Relaxed surfaces of Mo3C2 (Fddd)

Miller indices refer to the conventional cell with roughly a = 8.5 Å, b = 6.0 Å, c = 18.1 Å. A slab's termination, or an adsorbate's site, needn't be the most stable one. Unless it was free, the lattice is the bulk crystal's, which may come from another functional.

A (100) slab (24 C and 36 Mo atoms), relaxed in r2SCAN:
60
Lattice="6 0 0 -3 9.0133 0 0 0 25.2867" pbc="T T F"
C 5.24 0.757 7.146
C -0.741 3.75 7.146
C 2.267 6.701 7.167
C -0.767 6.819 7.167
Mo 0.708 2.244 7.429
Mo 3.792 2.262 7.429
Mo 0.673 5.321 7.448
Mo 3.802 5.316 7.436
Mo -2.302 8.204 7.436
Mo 0.827 8.199 7.448
Mo 5.365 0.656 9.418
C 3.752 2.164 9.374
C 0.748 2.343 9.374
Mo -0.865 3.85 9.418
C 0.752 5.308 9.419
C 0.748 8.212 9.419
Mo 2.116 0.637 9.474
Mo 2.384 3.87 9.474
Mo -0.867 6.741 9.471
Mo 2.367 6.779 9.471
Mo 0.711 2.248 11.513
Mo 3.789 2.259 11.513
C 2.256 0.798 11.56
C 2.244 3.709 11.56
Mo 0.744 5.266 11.569
Mo 3.762 5.261 11.557
C 2.247 6.725 11.591
C -0.747 6.795 11.591
Mo -2.262 8.259 11.557
Mo 0.756 8.254 11.569
Mo 2.262 0.754 13.73
Mo 5.244 0.76 13.717
C 0.747 2.218 13.695
C 3.753 2.289 13.695
Mo -0.744 3.747 13.717
Mo 2.238 3.752 13.73
C 3.756 5.305 13.726
C -2.256 8.215 13.726
Mo -0.711 6.766 13.773
Mo 2.211 6.754 13.773
Mo 3.633 2.234 15.816
Mo 0.867 2.272 15.816
Mo 3.616 5.143 15.813
Mo -2.116 8.377 15.813
C 5.252 0.801 15.868
C -0.752 3.706 15.868
Mo 0.865 5.163 15.869
C -0.748 6.671 15.913
C 2.248 6.849 15.913
Mo 0.635 8.357 15.869
Mo 5.173 0.814 17.838
Mo -0.673 3.692 17.838
Mo 2.302 0.81 17.851
Mo 2.198 3.697 17.851
Mo -0.708 6.769 17.858
Mo 2.208 6.751 17.858
C 0.767 2.195 18.119
C 3.733 2.312 18.119
C 0.741 5.263 18.14
C 0.759 8.257 18.14

A (013) slab (40 C and 60 Mo atoms), relaxed in r2SCAN:
100
Lattice="8.5492 0 0 0 12.7373 0 0 0 23.1388" pbc="T T F"
C 1.015 1.039 7.14
C 3.26 7.407 7.14
C 5.285 1.11 7.156
C 7.41 3.248 7.179
C 1.143 5.245 7.232
C 7.539 7.478 7.156
C 5.414 9.617 7.179
C 3.131 11.613 7.232
Mo 7.438 1.148 7.447
Mo 0.959 3.141 7.448
Mo 5.386 7.516 7.447
Mo 3.316 9.51 7.448
Mo 3.155 0.983 7.452
Mo 5.342 3.181 7.463
Mo 3.202 5.339 7.47
Mo 7.598 5.36 7.462
Mo 1.12 7.352 7.452
Mo 7.482 9.55 7.463
Mo 1.073 11.708 7.47
Mo 5.226 11.729 7.462
C 3.209 0.987 9.407
Mo 5.464 1.094 9.42
Mo 0.985 1.164 9.429
C 5.297 3.267 9.406
Mo 1.075 5.134 9.447
C 7.49 5.288 9.436
C 3.208 5.352 9.439
Mo 5.362 5.53 9.439
C 1.066 7.355 9.407
Mo 3.29 7.533 9.429
Mo 7.36 7.463 9.42
C 7.527 9.635 9.406
Mo 3.2 11.503 9.447
C 1.067 11.721 9.439
C 5.334 11.656 9.436
Mo 7.462 11.899 9.439
Mo 7.508 3.097 9.463
Mo 3.023 3.184 9.471
Mo 5.316 9.466 9.463
Mo 1.252 9.553 9.471
Mo 5.312 3.191 11.546
C 5.361 5.303 11.545
Mo 7.512 9.56 11.546
C 7.462 11.672 11.545
Mo 3.236 1.003 11.563
C 1.087 1.085 11.594
Mo 7.5 1.098 11.55
C 3.184 3.129 11.558
Mo 1.037 3.197 11.593
C 7.459 3.259 11.581
Mo 3.225 5.289 11.589
Mo 7.511 5.384 11.576
Mo 1.038 7.372 11.563
C 3.188 7.453 11.594
Mo 5.324 7.467 11.55
C 1.09 9.497 11.558
Mo 3.238 9.565 11.593
C 5.365 9.627 11.581
Mo 1.05 11.658 11.589
Mo 5.313 11.753 11.576
Mo 1.087 0.857 13.7
C 7.483 1.035 13.7
C 3.215 1.1 13.703
Mo 5.349 1.254 13.692
C 1.022 3.121 13.733
Mo 7.298 3.203 13.668
Mo 3.234 3.29 13.676
Mo 5.259 5.223 13.71
Mo 1.189 5.293 13.719
C 7.483 5.401 13.732
Mo 3.188 7.226 13.7
C 5.341 7.404 13.7
C 1.06 7.468 13.703
Mo 7.475 7.622 13.692
C 3.252 9.489 13.733
Mo 5.526 9.572 13.668
Mo 1.041 9.659 13.676
Mo 7.565 11.592 13.71
Mo 3.085 11.662 13.719
C 5.34 11.77 13.732
Mo 3.323 1.028 15.677
Mo 7.477 1.048 15.669
Mo 1.068 3.206 15.675
Mo 5.234 3.246 15.691
Mo 3.163 5.24 15.692
Mo 7.43 5.404 15.687
Mo 0.952 7.396 15.677
Mo 5.347 7.417 15.669
Mo 3.207 9.575 15.675
Mo 7.59 9.615 15.691
Mo 1.111 11.608 15.692
Mo 5.394 11.773 15.687
C 5.418 1.143 15.907
C 7.406 7.511 15.907
C 3.135 3.139 15.96
C 1.01 5.278 15.983
C 5.29 5.349 15.999
C 1.14 9.508 15.96
C 3.264 11.646 15.983
C 7.534 11.717 15.999
